Relaxed crystal structures

V2O3(SO4)2 (C2/c), relaxed in r2SCAN:
{"group": "C2/c", "cell": {"a": 15.139, "b": 5.37, "c": 9.784, "beta": 109.9}, "sites": [["V", "8f", 0.1228, 0.0902, 0.3013], ["S", "8f", 0.1497, 0.3473, 0.6051], ["O", "4e", 0, 0.1222, 0.25], ["O", "8f", 0.1018, 0.443, 0.1393], ["O", "8f", 0.1066, 0.1056, 0.6259], ["O", "8f", 0.1444, 0.354, 0.4501], ["O", "8f", 0.1456, 0.1304, 0.9101], ["O", "8f", 0.2499, 0.1622, 0.3]]}

V2O3(SeO4)2 (P21/c), relaxed in r2SCAN:
{"group": "P2_1/c", "cell": {"a": 10.114, "b": 9.415, "c": 9.871, "beta": 105.67}, "sites": [["V", "4e", 0.1722, 0.1236, 0.3616], ["V", "4e", 0.3206, 0.6245, 0.1206], ["Se", "4e", 0.0212, 0.7098, 0.9226], ["Se", "4e", 0.3999, 0.5818, 0.794], ["O", "4e", -0.0045, 0.5554, 0.849], ["O", "4e", 0.0307, 0.1542, 0.1844], ["O", "4e", 0.0546, 0.2328, 0.4494], ["O", "4e", 0.1865, 0.7451, 0.9899], ["O", "4e", 0.2396, 0.5191, 0.7493], ["O", "4e", 0.2493, 0.6141, 0.2417], ["O", "4e", 0.2571, 0.0296, 0.5181], ["O", "4e", 0.2743, 0.2539, 0.8573], ["O", "4e", 0.4121, 0.6905, 0.6664], ["O", "4e", 0.4417, 0.6545, 0.948], ["O", "4e", 0.5013, 0.0507, 0.2772]]}
